Relaxed crystal structures

Zr3In2N2 (R-3m), relaxed in r2SCAN:
{"group": "R-3m", "cell": {"a": 3.27, "c": 38.366}, "sites": [["Zr", "3a", 0, 0, 0], ["Zr", "6c", 0, 0, 0.4007], ["N", "6c", 0, 0, 0.299], ["In", "6c", 0, 0, 0.1325]]}

Tl3Zr6N4 (P63/mmc), relaxed in r2SCAN:
{"group": "P6_3/mmc", "cell": {"a": 3.287, "c": 46.17}, "sites": [["Tl", "2c", "1/3", "2/3", 0.25], ["Tl", "4f", "1/3", "2/3", 0.0296], ["Zr", "4e", 0, 0, 0.0848], ["Zr", "4f", "1/3", "2/3", 0.1403], ["Zr", "4f", "1/3", "2/3", 0.696], ["N", "4f", "1/3", "2/3", 0.6119], ["N", "4e", 0, 0, 0.1687]]}

Tl3Zr6N4 (Cmcm), no spin, relaxed in r2SCAN:
{"group": "Cmcm", "cell": {"a": 3.269, "b": 5.693, "c": 46.189}, "sites": [["Tl", "4c", 0, 0.2475, 0.25], ["Tl", "8f", 0, 0.2476, 0.0293], ["Zr", "8f", 0, 0.9138, 0.0837], ["Zr", "8f", 0, 0.2474, 0.1399], ["Zr", "8f", 0, 0.5807, 0.1959], ["N", "8f", 0, 0.5805, 0.1117], ["N", "8f", 0, 0.9142, 0.1682]]}

Tl3Zr6N4 (P-6m2), relaxed in r2SCAN:
{"group": "P-6m2", "cell": {"a": 3.286, "c": 23.146}, "sites": [["Tl", "1b", 0, 0, 0.5], ["Tl", "2g", 0, 0, 0.0622], ["Zr", "2h", "1/3", "2/3", 0.1699], ["N", "2i", "2/3", "1/3", 0.2241], ["Zr", "2g", 0, 0, 0.281], ["N", "2h", "1/3", "2/3", 0.3376], ["Zr", "2i", "2/3", "1/3", 0.3922]]}

ScZrN2 (P4/nmm), relaxed in r2SCAN:
{"group": "P4/nmm", "origin": 2, "cell": {"a": 3.212, "c": 9.079}, "sites": [["Sc", "2c", 0.25, 0.25, 0.1204], ["N", "2c", 0.25, 0.25, 0.3706], ["Zr", "2c", 0.25, 0.25, 0.6295], ["N", "2c", 0.25, 0.25, 0.8756]]}

YZrN2 (P4/nmm), relaxed in r2SCAN:
{"group": "P4/nmm", "origin": 2, "cell": {"a": 3.348, "c": 9.45}, "sites": [["Y", "2c", 0.25, 0.25, 0.1298], ["N", "2c", 0.25, 0.25, 0.3823], ["Zr", "2c", 0.25, 0.25, 0.6218], ["N", "2c", 0.25, 0.25, 0.8641]]}

MgZr2N3 (I4/mmm), relaxed in r2SCAN:
{"group": "I4/mmm", "cell": {"a": 3.205, "c": 13.535}, "sites": [["Mg", "2a", 0, 0, 0], ["N", "4e", 0, 0, 0.1659], ["Zr", "4e", 0, 0, 0.3412], ["N", "2b", 0, 0, 0.5]]}

Mg2Zr3N5 (I4/mmm), relaxed in r2SCAN:
{"group": "I4/mmm", "cell": {"a": 3.201, "c": 22.424}, "sites": [["Zr", "2a", 0, 0, 0], ["N", "4e", 0, 0, 0.0996], ["Zr", "4e", 0, 0, 0.1934], ["N", "4e", 0, 0, 0.3003], ["Mg", "4e", 0, 0, 0.4021], ["N", "2b", 0, 0, 0.5]]}

Li2Zr5N7 (I4/mmm), relaxed in PBEsol:
{"group": "I4/mmm", "cell": {"a": 3.169, "c": 31.684}, "sites": [["Zr", "2a", 0, 0, 0], ["N", "4e", 0, 0, 0.07], ["Li", "4e", 0, 0, 0.1456], ["N", "4e", 0, 0, 0.2157], ["Zr", "4e", 0, 0, 0.2911], ["N", "4e", 0, 0, 0.3561], ["Zr", "4e", 0, 0, 0.4182], ["N", "2b", 0, 0, 0.5]]}

Mg3Zr4N7 (I4/mmm), relaxed in r2SCAN:
{"group": "I4/mmm", "cell": {"a": 3.2, "c": 31.322}, "sites": [["Mg", "2a", 0, 0, 0], ["N", "4e", 0, 0, 0.0708], ["Mg", "4e", 0, 0, 0.1404], ["N", "4e", 0, 0, 0.2143], ["Zr", "4e", 0, 0, 0.2913], ["N", "4e", 0, 0, 0.3575], ["Zr", "4e", 0, 0, 0.4308], ["N", "2b", 0, 0, 0.5]]}

Mg3Zr4N7 (C2/m), relaxed in r2SCAN:
{"group": "C2/m", "cell": {"a": 10.152, "b": 4.482, "c": 7.125, "beta": 97.55}, "sites": [["Mg", "2a", 0, 0, 0], ["Mg", "4i", 0.1412, 0, 0.4293], ["Zr", "4i", 0.2867, 0, 0.8508], ["Zr", "4i", 0.4281, 0, 0.2897], ["N", "2b", 0, 0.5, 0], ["N", "4i", 0.6377, 0, 0.426], ["N", "4i", 0.7826, 0, 0.8561], ["N", "4i", 0.9228, 0, 0.2823]]}

Mg3Zr4N7 (R3m), relaxed in r2SCAN:
{"group": "R3m", "cell": {"a": 3.271, "c": 57.131}, "sites": [["N", "3a", 0, 0, 0], ["Zr", "3a", 0, 0, 0.3509], ["N", "3a", 0, 0, 0.709], ["Zr", "3a", 0, 0, 0.0652], ["N", "3a", 0, 0, 0.4222], ["Mg", "3a", 0, 0, 0.7739], ["N", "3a", 0, 0, 0.8091], ["Zr", "3a", 0, 0, 0.1596], ["N", "3a", 0, 0, 0.5174], ["Mg", "3a", 0, 0, 0.8693], ["N", "3a", 0, 0, 0.9045], ["Zr", "3a", 0, 0, 0.2551], ["N", "3a", 0, 0, 0.6129], ["Mg", "3a", 0, 0, 0.9648]]}

Mg2Zr3N5 (C2/m), relaxed in r2SCAN:
{"group": "C2/m", "cell": {"a": 10.083, "b": 4.499, "c": 7.196, "beta": 135.18}, "sites": [["Zr", "2a", 0, 0, 0], ["Mg", "4i", 0.1983, 0, 0.8012], ["Zr", "4i", 0.407, 0, 0.6073], ["N", "2b", 0, 0.5, 0], ["N", "4i", 0.698, 0, 0.7928], ["N", "4i", 0.8977, 0, 0.6011]]}

Mg2Zr3N5 (I4/mmm), relaxed in PBEsol:
{"group": "I4/mmm", "cell": {"a": 3.183, "c": 22.347}, "sites": [["Zr", "2a", 0, 0, 0], ["N", "4e", 0, 0, 0.0998], ["Zr", "4e", 0, 0, 0.1938], ["N", "4e", 0, 0, 0.3], ["Mg", "4e", 0, 0, 0.402], ["N", "2b", 0, 0, 0.5]]}

Mg2Zr3N5 (Immm), relaxed in PBEsol:
{"group": "Immm", "cell": {"a": 4.448, "b": 3.192, "c": 15.959}, "sites": [["Zr", "2a", 0, 0, 0], ["Zr", "4i", 0, 0, 0.1975], ["Mg", "4i", 0, 0, 0.4049], ["N", "2b", 0, 0.5, 0.5], ["N", "4j", 0.5, 0, 0.2028], ["N", "4j", 0.5, 0, 0.3994]]}

Mg2Zr3N5 (Cmmm), relaxed in r2SCAN:
{"group": "Cmmm", "cell": {"a": 4.488, "b": 22.765, "c": 4.501}, "sites": [["Mg", "4i", 0, 0.2006, 0], ["Mg", "4j", 0, 0.103, 0.5], ["Zr", "2a", 0, 0, 0], ["Zr", "2c", 0.5, 0, 0.5], ["Zr", "4i", 0, 0.3986, 0], ["Zr", "4j", 0, 0.2995, 0.5], ["N", "2b", 0.5, 0, 0], ["N", "2d", 0, 0, 0.5], ["N", "4i", 0, 0.0989, 0], ["N", "4i", 0, 0.3021, 0], ["N", "4j", 0, 0.203, 0.5], ["N", "4j", 0, 0.3986, 0.5]]}
